Relaxed structures: amorphous SiO2/HfO2 with an oxide layer of 75% Ca and 25% Ta

Each slab has the added oxide between SiO2 below and HfO2 above. Learned potentials melted, quenched and relaxed it. DFT then relaxed only its middle, for up to 12 steps.

A slab (Ca6Hf24O107Si24Ta2), relaxed in r2SCAN:
163
Lattice="10.5 0 0 0 10.5 0 0 0 29" pbc="T T F"
O 5.556 5.339 5.383
O 2.915 6.08 5.41
O 3.831 10.454 5.422
O 4.749 7.971 5.504
O 6.627 9.704 5.526
O 1.243 9.675 5.657
O 7.293 3.114 5.935
Si 4.431 6.442 5.888
O 9.223 9.119 5.925
O 1.045 4.351 6.044
O 0.517 7.113 6.042
Si 5.069 9.499 5.962
Si 2.395 0.167 6.22
O 1.891 1.73 6.275
O 9.864 2.401 6.346
Si 1.555 5.878 6.299
Si 6.113 4.17 6.381
Si 0.204 8.68 6.434
Si 7.862 9.688 6.603
Si 0.844 2.901 6.78
Si 8.362 2.306 6.913
O 4.822 3.277 6.854
O 8.015 0.734 7.092
O 4.457 6.346 7.502
O 5.171 9.845 7.561
O 6.718 4.893 7.72
O 2.683 10.059 7.707
O 7.599 8.615 7.818
O 1.917 5.953 7.88
O 0.293 8.938 8.041
Si 4.509 2.993 8.433
O 8.348 3.036 8.383
O 0.941 3.118 8.393
Si 4.021 10.445 8.543
O 3.85 1.557 8.632
Si 3.371 5.82 8.565
Si 7.117 3.914 8.964
O 3.652 4.265 8.983
O 5.837 3.014 9.382
Si 7.604 8.801 9.475
Si 0.12 8.979 9.624
O 3.846 9.617 9.902
O 7.353 10.393 9.911
Si 0.818 3.194 9.999
O 3.458 6.535 9.993
O 9.163 8.399 9.983
O 0.232 0.012 10.135
O 6.631 7.812 10.198
O 9.827 2.676 10.323
O 1.419 8.239 10.312
O 7.783 4.489 10.358
O 1.748 2.059 10.712
O 0.996 4.614 10.755
Si 2.784 8.912 10.907
Si 8.694 3.342 11.222
Si 1.038 0.74 11.33
Si 7.087 0.598 11.372
O 7.589 2.206 11.506
Si 3.87 6.371 11.585
O 5.548 0.789 11.721
O 5.235 5.582 11.789
Ca 7.374 6.557 11.759
O 2.219 10.193 11.806
Ca 5.119 3.116 11.933
O 3.626 7.996 11.954
O 8.088 10.316 12.393
O 9.382 4.042 12.487
O 2.731 5.642 12.536
O 0.028 1.016 12.572
Ta 0.701 5.299 12.597
O 9.681 6.577 12.651
O 3.258 2.431 13.098
Ca 4.004 0.171 13.218
Si 9.414 10.492 13.301
O 10.18 9.076 13.38
O 7.214 7.466 13.793
O 1.151 6.92 13.915
Si 10.12 7.56 13.926
O 0.968 4.344 14.09
O 5.47 3.029 14.153
O 5.425 9.538 14.341
Si 3.928 2.705 14.534
Ca 9.822 2.843 14.515
O 9.132 0.713 14.681
O 4.832 6.514 14.774
Hf 2.805 6.116 14.955
Ta 6.074 8.049 15.039
O 3.679 1.264 15.332
O 9.4 7.385 15.312
O 3.461 4.012 15.477
Ca 6.136 4.637 15.458
O 8.129 3.628 15.677
O 2.89 7.892 15.722
O 7.197 8.668 16.569
Ca 8.833 0.538 16.834
O 2.294 5.759 17.029
O 10.072 2.552 17.137
O 7.443 5.86 17.102
O 4.997 2.514 17.247
O 4.81 9.295 17.207
Hf 3.75 0.649 17.25
O 10.061 5.78 17.259
Hf 8.829 7.507 17.263
O 9.944 9.209 17.283
Hf 8.795 4.215 17.397
O 4.757 5.82 17.399
Hf 3.425 7.726 17.609
Hf 3.494 4.056 17.663
O 2.439 2.109 17.757
O 2.349 9.778 17.788
O 7.206 0.591 18.424
O 7.285 3.909 18.724
Hf 6.209 9.279 18.683
Hf 0.734 2.463 18.77
Hf 0.886 5.843 18.764
Hf 6.198 5.881 18.774
Hf 0.698 9.254 18.791
Hf 6.118 2.257 18.852
O 7.358 7.643 18.921
O 2.018 4.176 19.032
O 1.99 7.548 18.966
O 4.724 0.618 19.194
O 10.392 0.624 19.22
O 10 7.512 19.218
O 4.828 7.629 19.24
O 4.784 4.079 19.294
O 10.005 4.107 19.264
O 0.706 2.341 20.903
O 5.956 2.341 20.901
O 0.707 5.841 20.905
O 5.957 5.843 20.903
O 0.71 9.336 20.908
O 5.958 9.339 20.904
O 3.43 2.349 21.097
O 8.679 2.34 21.095
O 8.68 5.844 21.099
O 3.428 5.852 21.099
O 3.43 9.347 21.099
O 8.681 9.341 21.098
Hf 4.545 0.597 21.385
Hf 9.795 0.592 21.386
Hf 4.545 4.1 21.385
Hf 9.795 4.092 21.386
Hf 4.547 7.598 21.387
Hf 9.799 7.593 21.39
Hf 1.959 2.347 22.487
Hf 7.207 2.34 22.486
Hf 1.959 5.848 22.491
Hf 7.21 5.842 22.488
Hf 1.962 9.345 22.492
Hf 7.211 9.341 22.488
O 0.664 0.597 22.861
O 3.105 0.599 22.91
O 5.912 0.595 22.86
O 8.355 0.591 22.91
O 0.663 4.098 22.861
O 3.106 4.099 22.911
O 5.913 4.096 22.859
O 8.355 4.09 22.909
O 0.668 7.592 22.866
O 3.111 7.6 22.918
O 5.918 7.593 22.861
O 8.36 7.593 22.916

A slab (Ca6Hf24O107Si24Ta2), relaxed in r2SCAN:
163
Lattice="10.5 0 0 0 10.5 0 0 0 29" pbc="T T F"
O 7.792 6.409 5.348
O 9.318 0.576 5.461
O 4.4 3.028 5.538
O 6.5 4.325 5.501
O 5.131 6.697 5.456
O 0.735 9.336 5.485
O 9.634 3.344 5.632
O 1.735 3.892 5.723
O 2.828 7.731 5.745
O 7.236 1.981 5.787
O 10.344 5.91 5.839
Si 6.416 5.857 5.923
Si 8.843 1.992 6.122
Si 5.953 2.95 6.103
O 9.013 8.357 6.101
Si 0.259 4.372 6.242
Si 9.833 9.723 6.198
Si 9.035 6.769 6.303
Si 2.049 9.017 6.343
Si 3.193 3.701 6.451
O 2.794 10.474 6.45
Si 3.943 6.858 6.558
O 3.531 5.275 6.932
O 3.059 2.506 7.573
O 6.294 5.914 7.552
O 9.304 1.963 7.691
O 5.747 2.725 7.692
Si 2.815 0.906 7.803
O 4.352 7.884 7.795
O 1.593 8.544 7.825
O 9.842 10.011 7.798
O 0.318 4.396 7.87
O 8.743 6.346 7.876
Si 10.226 0.905 8.525
O 1.346 0.961 8.494
O 3.918 0.04 8.688
Si 7.461 5.685 8.654
O 7.516 4.09 8.971
Si 4.26 8.937 9.086
Si 6.086 3.301 9.159
Si 0.8 4.945 9.321
O 0.922 6.572 9.389
Si 1.47 8.078 9.366
O 4.866 4.29 9.533
O 2.232 4.387 9.814
O 9.777 1.16 10.006
O 7.018 6.438 9.982
O 2.971 8.307 9.98
O 5.428 8.914 10.147
O 10.128 4.45 10.304
O 6.171 2.199 10.37
O 0.556 9.008 10.364
Si 3.638 4.251 10.618
O 8.634 8.12 10.893
O 3.703 2.701 11.234
Si 7.703 6.82 11.387
Si 9.923 8.866 11.527
Ca 6.913 9.882 11.497
Si 9.886 1.415 11.582
Si 5.222 2.282 11.742
Si 9.442 4.24 11.75
O 3.965 5.312 11.759
O 8.867 2.679 11.853
O 8.396 5.46 11.95
O 9.427 10.369 12.018
Ca 4.472 7.48 12.063
O 0.817 1.791 12.195
O 5.177 0.821 12.398
O 6.732 7.449 12.46
Ca 2.626 0.221 12.669
O 10.377 7.904 12.718
O 5.669 3.442 12.764
O 0.032 4.352 12.91
O 4.046 9.22 13.574
O 7.263 9.858 13.731
O 2.534 4.653 13.768
Ta 1.004 3.037 13.951
Ta 4.666 4.617 13.988
O 4.71 6.455 14.109
O 1.055 9.645 14.139
Si 0.333 8.197 14.286
O 2.293 1.674 14.361
Hf 5.544 10.302 14.395
O 1.459 7.01 14.564
O 10.198 2.099 14.789
Ca 7.381 7.587 14.827
Si 1.924 5.53 15.032
O 6.237 4.59 15.193
O 6.016 1.485 15.342
O 9.59 7.988 15.284
O 4.011 3.465 15.391
O 0.978 4.289 15.588
Ca 3.72 7.914 15.626
Ca 8.306 1.129 15.679
Hf 1.221 0.531 15.8
O 5.873 8.98 15.882
O 2.959 5.71 16.238
O 9.943 10.341 16.235
Hf 5.81 3.087 16.434
O 2.493 9.732 16.422
Hf 2.543 3.798 17.243
O 1.47 2.024 17.289
O 7.485 2.472 17.404
O 7.821 7.595 17.491
Hf 9.605 8.851 17.542
O 0.772 7.617 17.685
O 4.225 8.291 17.837
O 4.339 3.017 17.852
Hf 6.096 8.939 18.032
O 8.05 10.171 18.134
Hf 2.401 8.961 18.38
O 5.658 0.296 18.648
O 1.798 4.892 18.59
O 0.479 10.056 18.573
Hf 7.672 1.423 19.137
O 9.445 5.362 19.125
O 2.838 0.165 19.288
Hf 0.95 1.348 19.296
Hf 0.721 6.345 19.305
Hf 8.017 6.661 19.343
Hf 4.303 1.603 19.402
O 9.557 2.062 19.609
O 6.326 7.865 19.705
O 9.486 7.922 19.684
O 2.513 2.602 19.795
O 2.276 7.671 19.843
O 6.104 2.531 19.852
O 0.801 1.307 21.441
O 4.298 1.308 21.44
O 7.799 1.308 21.442
O 0.8 6.558 21.432
O 4.301 6.559 21.432
O 7.802 6.559 21.434
O 0.801 3.834 21.63
O 4.297 3.834 21.628
O 7.799 3.835 21.63
O 0.8 9.085 21.63
O 4.305 9.087 21.629
O 7.804 9.088 21.627
Hf 2.549 2.716 21.922
Hf 6.048 2.719 21.92
Hf 9.549 2.719 21.921
Hf 2.553 7.971 21.913
Hf 6.054 7.971 21.913
Hf 9.551 7.97 21.916
Hf 0.801 0.054 23.024
Hf 4.303 0.054 23.023
Hf 7.802 0.055 23.024
Hf 0.802 5.306 23.018
Hf 4.3 5.307 23.016
Hf 7.801 5.307 23.018
O 2.548 1.347 23.398
O 9.552 1.349 23.396
O 6.046 1.351 23.396
O 2.551 4.157 23.447
O 6.048 4.161 23.442
O 9.549 4.159 23.445
O 2.549 6.599 23.385
O 6.051 6.602 23.387
O 9.553 6.6 23.39
O 2.553 9.405 23.443
O 6.056 9.408 23.445
O 9.549 9.406 23.448

A slab (Ca6Hf24O107Si24Ta2), relaxed in r2SCAN:
163
Lattice="10.5 0 0 0 10.5 0 0 0 29" pbc="T T F"
O 3.676 7.601 5.292
O 3.082 10.198 5.425
O 5.307 5.463 5.507
O 2.122 2.226 5.588
O 2.661 4.949 5.582
O 0.123 4.007 5.783
O 5.762 9.239 5.798
Si 3.829 6.07 5.889
O 0.396 0.261 6.016
O 7.866 4.524 6.04
O 7.292 7.121 6.032
Si 4.127 9.036 5.971
O 8.884 2.026 6.141
Si 1.704 3.715 6.145
O 8.358 9.813 6.095
Si 1.979 0.696 6.164
Si 6.698 5.622 6.388
Si 9.169 3.607 6.465
Si 7.172 8.71 6.464
Si 9.377 0.523 6.594
O 3.804 6.419 7.471
O 4.008 9.13 7.587
O 1.901 3.538 7.747
O 2.336 0.606 7.759
O 6.119 5.39 7.939
O 9.402 3.874 8.051
O 7.287 8.563 8.098
O 9.405 0.626 8.221
O 8.967 6.445 8.334
Si 3.455 10.267 8.583
Si 4.685 5.792 8.663
Si 9.754 5.168 8.956
O 0.86 5.498 9.008
Si 8.414 7.812 9.009
O 4.608 0.813 9.105
Si 1.993 4.32 9.129
O 3.574 4.716 9.297
O 9.694 8.815 9.329
Si 9.758 10.437 9.628
O 5.035 6.68 9.939
O 2.909 9.425 9.89
O 0.606 0.68 10.157
O 1.383 3.332 10.237
O 7.588 7.533 10.334
O 9.221 4.86 10.433
Si 4.494 1.179 10.736
O 8.634 0.182 10.781
O 2.969 1.546 10.989
Si 1.383 1.883 10.967
O 5.405 2.35 11.393
Si 3.309 9.187 11.449
Si 4.753 6.486 11.527
O 4.619 10.242 11.638
O 3.61 7.625 11.815
O 7.146 4.296 11.86
O 4.558 4.912 11.927
Si 8.658 4.94 11.943
Si 7.465 7.494 11.923
Si 5.688 3.741 12.299
Si 8.564 10.189 12.331
O 8.65 6.529 12.389
O 6.037 6.944 12.359
O 0.928 2.005 12.467
O 7.494 8.98 12.523
O 2.144 9.587 12.497
O 10.025 9.544 12.704
O 9.571 4.326 13.058
O 7.954 0.815 13.265
Si 0.91 9.619 13.546
Ca 9.584 2.237 13.667
O 5.601 3.397 13.867
Ca 5.856 10.491 13.933
Ca 2.325 2.133 14.346
O 0.807 0.403 14.534
Ca 10.153 5.803 14.809
O 1.042 8.485 14.755
O 3.845 0.507 14.942
O 8.013 6.623 15.048
O 5.077 7.427 15.005
O 0.345 3.348 15.146
O 7.025 9.327 15.537
O 7.995 3.426 15.733
O 1.987 5.618 15.783
Hf 5.96 3.501 15.905
Ta 6.654 7.378 15.934
Ca 3.079 7.653 15.934
O 6.146 1.407 16.01
O 3.661 3.412 15.978
O 9.39 1.171 16.306
Hf 0.564 9.846 16.351
Ta 9.683 3.206 16.586
Si 2.524 4.401 16.673
Hf 7.657 0.19 16.824
Hf 4.184 0.636 16.844
O 5.953 5.451 16.811
O 9.356 9.072 17.009
O 2.032 0.538 17.136
O 9.627 5.081 17.101
O 4.405 9.219 17.213
O 1.391 3.371 17.394
O 1.603 8.681 17.739
O 7.04 7.973 17.805
O 5.662 3.139 17.995
O 3.079 4.967 18.129
O 5.925 0.377 18.372
O 9.221 3.024 18.494
O 8.605 0.199 18.661
Hf 5.398 5.144 18.787
O 3.47 1.476 18.942
Hf 9.016 8.62 18.968
Hf 5.469 8.765 18.98
Hf 9.257 5.078 19.108
O 9.996 6.905 19.14
O 4.617 6.955 19.057
Hf 2.015 10.357 19.156
Hf 2.158 3.175 19.259
Ca 1.994 6.917 19.401
O 7.286 5.013 19.53
O 0.843 1.588 19.555
Hf 5.519 1.961 19.633
Hf 9.24 1.551 19.84
O 0.523 4.306 19.934
O 0.272 9.443 19.905
O 3.675 9.382 19.905
O 4.114 3.764 19.988
O 7.295 8.969 20.012
O 7.37 2.183 20.191
O 5.616 0.283 21.546
O 9.107 0.282 21.548
O 2.116 0.281 21.551
O 2.118 5.532 21.556
O 5.62 5.535 21.558
O 9.109 5.533 21.559
O 2.12 3.003 21.744
O 5.617 3.006 21.75
O 9.115 3.007 21.747
O 2.119 8.253 21.747
O 9.118 8.253 21.747
O 5.622 8.253 21.75
Hf 0.368 4.12 22.036
Hf 3.869 4.12 22.038
Hf 7.366 4.123 22.041
Hf 0.368 9.368 22.033
Hf 3.871 9.367 22.031
Hf 7.368 9.369 22.031
Hf 2.118 1.531 23.134
Hf 5.617 1.529 23.134
Hf 9.114 1.532 23.133
Hf 2.119 6.783 23.139
Hf 5.62 6.782 23.144
Hf 9.117 6.783 23.143
O 0.361 0.235 23.504
O 3.87 0.233 23.504
O 7.363 0.236 23.505
O 0.369 5.486 23.511
O 3.869 5.485 23.513
O 7.365 5.486 23.521
O 0.369 2.676 23.557
O 3.865 2.675 23.564
O 7.366 2.678 23.564
O 0.369 7.929 23.562
O 3.869 7.928 23.561
O 7.371 7.931 23.566

A slab (Ca6Hf24O107Si24Ta2), relaxed in r2SCAN:
163
Lattice="10.5 0 0 0 10.5 0 0 0 29" pbc="T T F"
O 2.317 4.683 5.215
O 4.77 3.497 5.409
O 10.159 4.002 5.378
O 4.715 6.122 5.486
O 7.372 3.883 5.767
Si 3.841 4.795 5.808
O 1.594 2.268 5.989
Si 1.159 3.825 6.004
O 6.919 7.622 6.019
O 6.469 1.469 6.241
Si 6.066 3.047 6.292
Si 8.874 3.632 6.329
O 2.811 0.039 6.361
O 8.157 9.908 6.362
Si 5.41 7.195 6.496
O 8.982 2.022 6.623
O 4.389 8.449 6.564
O 9.612 7.793 6.776
Si 7.846 0.887 6.918
Si 8.081 8.376 6.903
Si 2.26 1.358 7.138
Si 3.17 9.232 7.255
O 3.602 4.779 7.407
O 1.856 8.238 7.421
O 1.033 4.197 7.59
O 8.996 4.578 7.652
O 5.712 3.369 7.864
Si 0.318 7.854 7.897
O 3.384 2.216 7.95
O 5.585 6.609 8.011
O 1.217 0.791 8.24
Si 4.162 3.597 8.349
O 7.768 0.681 8.504
Si 10.361 4.846 8.504
O 7.567 8.204 8.463
O 3.718 9.927 8.631
O 0.245 6.421 8.67
O 10.392 9.069 8.873
Si 6.375 7.393 9.191
Si 0.522 10.451 9.422
Si 4.799 10.01 9.848
O 5.608 0.85 9.873
O 3.813 3.932 9.881
O 5.522 8.542 9.928
O 9.867 0.894 10.01
Si 8.261 1.089 9.986
O 10.088 4.283 9.967
O 6.776 6.239 10.228
O 7.945 2.696 10.28
O 1.537 10.044 10.617
Si 8.991 3.728 10.996
O 7.766 0.409 11.386
O 4.092 9.975 11.362
Si 3.927 4.189 11.463
Ca 5.91 1.94 11.718
O 5.558 4.269 11.68
Si 6.635 5.567 11.703
Si 2.557 9.681 11.793
O 8.117 4.826 11.851
O 3.191 5.526 11.915
O 9.888 3.02 12.091
O 3.54 2.745 12.227
O 0.636 6.248 12.214
O 2.535 8.151 12.331
Si 2.099 6.575 12.608
O 6.146 6.51 12.837
O 2.358 0.254 13.015
Si 8.042 0.382 13.077
O 9.625 0.777 13.39
Si 2.723 1.83 13.378
Ca 5.686 8.509 13.437
Si 10.14 2.305 13.533
O 7.113 1.622 13.615
O 1.28 2.556 13.603
O 7.611 9.454 13.555
Ca 9.858 5.343 13.794
O 2.346 6.385 14.225
O 9.432 3.249 14.601
O 8.337 6.394 14.73
O 3.451 1.775 14.779
Ca 7.473 2.946 15.57
O 6.001 8.088 15.702
Ca 1.986 10.198 15.725
Ca 1.966 3.176 15.898
O 0.654 5.193 15.976
Ta 7.129 6.601 16.043
Ta 1.898 6.787 16.045
O 0.603 8.165 16.003
O 0.581 1.403 16.094
O 6.212 4.94 16.094
O 3.288 8.244 16.087
O 3.207 5.893 17.282
O 8.531 6.701 17.419
Hf 4.827 8.607 17.406
O 8.999 3.165 17.525
O 3.667 10.415 17.547
O 6.286 2.946 17.735
O 3.74 3.056 17.667
O 9.046 10.141 17.672
O 6.179 10.192 17.759
Hf 10.309 1.364 17.901
O 1.016 3.226 17.934
Hf 5 4.754 17.941
O 5.855 6.746 17.926
O 1.069 10.062 17.86
Hf 10.275 4.83 17.968
O 0.88 6.684 17.973
Hf 10.268 8.501 18.008
Hf 4.975 1.376 18.22
O 3.538 8.254 19.018
Hf 7.721 3.139 19.239
Hf 7.644 10.11 19.244
Hf 2.432 6.54 19.322
Hf 7.465 6.727 19.311
Hf 2.442 10.096 19.304
O 8.767 1.412 19.434
Hf 2.449 3.131 19.358
O 8.787 4.97 19.363
O 8.811 8.309 19.426
O 6.269 4.822 19.624
O 3.629 4.878 19.552
O 1.069 1.361 19.677
O 3.59 1.374 19.662
O 1.039 4.889 19.738
O 6.284 1.362 19.779
O 1.064 8.424 19.763
O 6.331 8.442 19.783
O 2.205 3.134 21.407
O 7.456 3.131 21.41
O 2.201 6.641 21.405
O 7.453 6.63 21.409
O 2.207 10.132 21.402
O 7.458 10.125 21.41
O 4.932 3.132 21.604
O 10.18 3.134 21.599
O 4.928 6.632 21.601
O 10.176 6.634 21.598
O 4.933 10.132 21.603
O 10.181 10.133 21.598
Hf 0.798 1.383 21.888
Hf 6.048 1.381 21.896
Hf 0.794 4.886 21.889
Hf 6.045 4.884 21.895
Hf 0.797 8.384 21.887
Hf 6.046 8.382 21.894
Hf 3.461 3.131 22.991
Hf 8.712 3.131 22.991
Hf 3.457 6.633 22.989
Hf 8.71 6.632 22.991
Hf 3.46 10.13 22.988
Hf 8.715 10.129 22.99
O 2.169 1.384 23.36
O 4.609 1.381 23.417
O 7.421 1.384 23.366
O 9.861 1.381 23.411
O 2.165 4.887 23.36
O 4.606 4.883 23.417
O 7.419 4.884 23.364
O 9.859 4.883 23.414
O 2.168 8.388 23.36
O 4.608 8.38 23.416
O 7.419 8.381 23.367
O 9.861 8.382 23.414

A slab (Ca6Hf24O107Si24Ta2), relaxed in r2SCAN:
163
Lattice="10.5 0 0 0 10.5 0 0 0 29" pbc="T T F"
O 1.498 8.148 5.191
O 4.139 8.991 5.32
O 9.318 9.075 5.292
O 3.448 6.298 5.61
O 6.758 9.815 5.56
Si 2.994 7.885 5.794
Si 0.307 8.926 5.982
O 0.81 10.486 6.085
Si 5.265 9.789 6.246
Si 8.231 9.89 6.219
O 5.073 0.924 6.421
O 8.931 0.849 6.61
O 4.364 3.748 6.651
O 0.397 2.699 6.863
Si 3.603 5.219 6.871
Si 0.012 1.104 6.973
Si 4.455 2.186 7.258
O 2.082 4.79 7.302
O 2.825 8.132 7.401
O 10.45 8.149 7.4
O 2.952 1.601 7.456
O 5.263 8.869 7.624
O 8.076 9.159 7.652
Si 1.056 3.74 7.971
O 4.382 6.175 7.979
O 8.307 6.559 8.071
Si 9.045 8.014 8.229
Si 4.171 7.804 8.26
O 0.596 0.721 8.471
O 5.297 2.321 8.657
Si 2.056 1.378 8.789
O 6.665 4.502 8.772
O 10.365 4.466 8.778
O 1.803 2.926 9.178
Si 7.525 5.81 9.31
Si 5.673 3.587 9.633
O 9.349 8.19 9.797
O 3.86 8.274 9.751
O 2.821 0.68 10.077
O 6.591 6.836 10.068
Si 9.884 4.171 10.328
O 4.542 4.565 10.327
O 6.243 10.433 10.338
O 8.575 5.166 10.442
O 9.454 2.606 10.61
O 9.818 0.051 10.8
O 1.217 8.603 10.81
O 6.358 2.787 10.856
Si 10.123 8.985 10.945
Si 2.75 8.16 10.962
Ca 5.904 8.471 11.185
Si 6.315 1.2 11.253
O 0.667 4.542 11.26
O 2.953 6.614 11.325
Si 3.338 0.444 11.612
Si 9.257 1.345 11.623
Si 4.134 5.494 11.606
O 3.477 9.321 11.895
O 4.777 1.145 12.049
O 7.713 1.139 12.126
O 9.476 8.483 12.349
O 5.271 6.324 12.496
O 2.329 1.073 12.71
O 3.585 4.571 12.793
Si 0.424 4.436 12.888
O 10.159 1.305 12.965
O 9.368 4.195 12.981
Ca 7.627 5.407 13.054
O 0.954 5.82 13.531
O 1.298 3.22 13.602
Si 1.061 1.612 13.673
Ca 3.987 2.622 13.797
Si 9.657 8.485 13.969
O 5.89 4.048 14.164
O 0.744 8.308 14.286
Ta 4.376 5.664 14.425
O 8.815 7.191 14.511
O 3.026 7.021 14.621
Si 1.41 6.854 14.687
O 9.041 9.76 14.711
O 1.289 1.02 15.133
O 8.353 4.672 15.311
O 3.453 4.374 15.408
O 5.763 6.354 15.384
O 7.201 1.909 15.514
O 4.297 1.91 15.837
Ta 6.836 3.668 15.785
O 6.054 9.844 15.81
Hf 7.948 0.118 16.098
O 0.754 6.388 16.087
Hf 9.252 6.167 16.18
Hf 4.66 0.25 16.906
O 9.505 1.256 16.882
Hf 0.886 0.478 17.123
Hf 3.259 3.235 17.138
Ca 6.152 7.772 17.076
O 5.536 3.905 17.159
O 8.017 6.644 17.513
O 2.741 1.141 17.644
O 7.959 3.593 17.701
O 0.86 9.127 17.703
O 0.928 3.621 17.765
O 4.234 8.989 17.831
O 7.955 9.515 17.76
O 3.054 5.066 18.028
O 5.971 0.862 18.195
Hf 9.688 2.652 18.544
Hf 6.382 2.766 18.752
O 4.261 2.897 18.937
O 0.477 1.197 18.995
O 10.386 6.658 19.034
O 5.274 6.67 19.148
Hf 1.21 5.146 19.179
O 8.056 1.676 19.47
Hf 0.793 8.375 19.508
Hf 4.265 4.986 19.641
Ca 8.131 5.806 19.588
Hf 4.184 8.283 19.646
Hf 7.776 10.188 19.605
O 2.494 6.923 19.708
Ca 2.488 1.383 20.029
O 9.84 4.129 19.951
O 6.16 4.199 20.151
O 6.05 9.25 20.169
O 9.514 9.238 20.169
O 2.526 9.459 20.179
O 2.486 4.062 20.309
O 0.823 0.229 21.844
O 4.308 0.222 21.839
O 7.828 0.224 21.844
O 0.824 5.478 21.839
O 4.324 5.474 21.842
O 7.806 5.477 21.844
O 4.317 2.945 22.025
O 0.818 2.955 22.041
O 7.812 2.951 22.031
O 0.823 8.201 22.031
O 4.321 8.197 22.033
O 7.824 8.201 22.041
Hf 2.571 4.068 22.323
Hf 6.063 4.071 22.326
Hf 9.565 4.066 22.324
Hf 2.572 9.319 22.325
Hf 6.071 9.312 22.323
Hf 9.574 9.32 22.33
Hf 0.819 1.482 23.428
Hf 4.315 1.481 23.42
Hf 7.815 1.484 23.422
Hf 0.823 6.735 23.422
Hf 4.32 6.731 23.426
Hf 7.819 6.73 23.428
O 2.567 0.19 23.8
O 6.065 0.19 23.786
O 9.573 0.192 23.802
O 9.561 2.632 23.85
O 2.572 5.441 23.794
O 6.065 5.439 23.805
O 9.568 5.441 23.79
O 2.572 2.633 23.851
O 6.062 2.631 23.851
O 2.57 7.883 23.852
O 6.069 7.881 23.853
O 9.575 7.881 23.854

A slab (Ca6Hf24O107Si24Ta2), relaxed in r2SCAN:
163
Lattice="10.5 0 0 0 10.5 0 0 0 29" pbc="T T F"
O 9.98 6.447 5.234
O 8.835 9.25 5.255
O 1.002 4.284 5.58
O 8.344 1.584 5.662
Si 9.176 7.733 5.873
O 4.013 0.08 6.036
O 3.7 4.014 5.998
O 8.813 4.104 5.976
O 5.351 8.254 6.029
O 2.123 1.965 6.101
Si 10.143 5.045 6.075
O 7.734 7.048 6.065
Si 8.335 0.041 6.184
O 6.27 3.27 6.246
Si 2.203 3.553 6.406
Si 7.845 2.907 6.497
O 1.362 9.98 6.46
O 6.756 10.362 6.523
O 5.545 5.747 6.616
Si 2.582 0.539 6.688
Si 6.294 7.138 6.746
Si 5.262 9.753 6.652
Si 5.084 4.227 6.814
O 10.095 8.07 7.169
O 9.394 0.018 7.439
Si 0.196 9.522 7.525
O 10.331 5.324 7.677
O 1.98 3.914 7.994
O 7.871 2.614 8.112
O 4.989 9.603 8.239
O 2.798 0.661 8.288
O 6.611 7.559 8.293
O 4.756 4.007 8.384
Si 0.583 4.335 8.724
O 10.26 2.956 8.896
O 0.914 9.46 8.974
O 3.282 6.219 9.088
Si 6.042 8.829 9.197
Si 8.746 2.898 9.441
Si 4.238 5.047 9.541
O 7.102 10.017 9.576
Si 2.121 10.427 9.569
O 0.678 5.098 10.14
Ca 1.655 7.241 10.066
O 8.646 4.358 10.199
O 5.61 5.566 10.272
O 3.003 9.392 10.447
O 1.339 0.933 10.525
O 8.512 1.663 10.474
O 5.377 8.369 10.587
O 3.566 4.074 10.687
O 9.659 6.974 10.846
Si 7.553 0.377 10.886
Si 9.733 5.352 11.01
Si 4.088 8.714 11.55
O 6.336 1.147 11.682
Si 6.198 5.366 11.745
O 8.384 9.756 11.725
O 3.258 7.271 11.839
O 6.612 3.79 11.957
O 7.473 6.311 11.966
Si 1.243 1.31 12.09
O 1.818 2.806 12.143
Si 3.167 3.642 12.163
Ta 8.461 7.909 12.356
O 9.939 4.802 12.486
Si 5.97 2.432 12.665
O 4.361 2.731 12.842
O 10.337 1.296 12.884
O 5.16 5.789 12.917
O 4.47 9.396 12.889
O 2.026 0.271 13.06
Ca 8.875 2.961 13.113
O 2.786 4.927 13.126
Si 3.657 6.354 13.188
O 9.861 7.547 13.445
O 7.472 8.32 13.924
O 6.785 2.334 14.03
Ca 0.35 5.638 14.532
O 3.334 7.092 14.523
Ta 0.883 0.454 14.65
O 0.066 9.349 14.963
O 1.307 2.515 15.086
Ca 3.981 9.115 15.087
O 9.434 3.809 15.281
Hf 8.866 8.372 15.365
O 9.745 1.228 15.63
O 2.344 0.164 15.752
Ca 3.332 3.691 15.776
Si 10.427 2.721 15.913
Ca 7.169 3.408 15.996
O 9.232 6.556 15.983
O 1.72 5.128 16.294
O 5.355 4.656 16.383
O 8.294 9.621 16.768
O 3.78 9.356 17.438
O 3.605 2.075 17.525
O 0.101 2.526 17.513
O 7.551 1.901 17.645
O 7.229 7.228 17.737
Hf 2.538 0.332 17.846
Hf 9.132 0.596 17.794
O 0.406 7.455 17.825
O 3.869 6.665 17.933
O 0.545 10.346 17.926
Hf 5.727 5.784 17.958
Hf 9.093 6.192 17.984
O 7.738 4.638 18.112
Hf 1.893 5.965 18.066
O 0.02 4.98 18.732
O 2.414 4.27 19.072
O 5.465 4.243 19.203
Hf 3.993 8.358 19.241
Hf 3.945 2.915 19.314
Hf 7.244 2.974 19.288
O 5.648 9.532 19.33
O 8.985 9.759 19.349
Hf 0.572 3.186 19.36
Hf 7.277 8.53 19.363
Hf 0.467 8.742 19.359
O 2.342 9.629 19.523
O 2.117 1.797 19.718
O 9.193 2.126 19.718
O 5.646 1.83 19.821
O 5.689 7.022 19.814
O 2.064 7.163 19.817
O 9.076 7.173 19.765
O 0.384 3.034 21.431
O 3.883 3.032 21.434
O 7.387 3.037 21.436
O 0.389 8.283 21.443
O 3.898 8.286 21.442
O 7.393 8.288 21.446
O 0.389 0.509 21.625
O 3.889 0.51 21.631
O 7.389 0.514 21.638
O 0.389 5.762 21.629
O 3.889 5.763 21.629
O 7.389 5.764 21.636
Hf 2.138 1.628 21.916
Hf 5.638 1.628 21.922
Hf 9.14 1.629 21.919
Hf 2.14 6.879 21.924
Hf 5.64 6.88 21.928
Hf 9.14 6.882 21.929
Hf 0.387 4.292 23.014
Hf 3.885 4.293 23.015
Hf 7.387 4.293 23.02
Hf 0.391 9.546 23.021
Hf 3.89 9.544 23.023
Hf 7.391 9.546 23.027
O 2.137 0.196 23.447
O 9.144 0.197 23.448
O 2.136 3.003 23.384
O 5.636 3.003 23.389
O 9.138 3.004 23.388
O 2.138 5.442 23.445
O 9.14 5.444 23.449
O 2.142 8.254 23.393
O 5.641 8.256 23.398
O 9.141 8.255 23.401
O 5.637 0.196 23.451
O 5.635 5.442 23.451
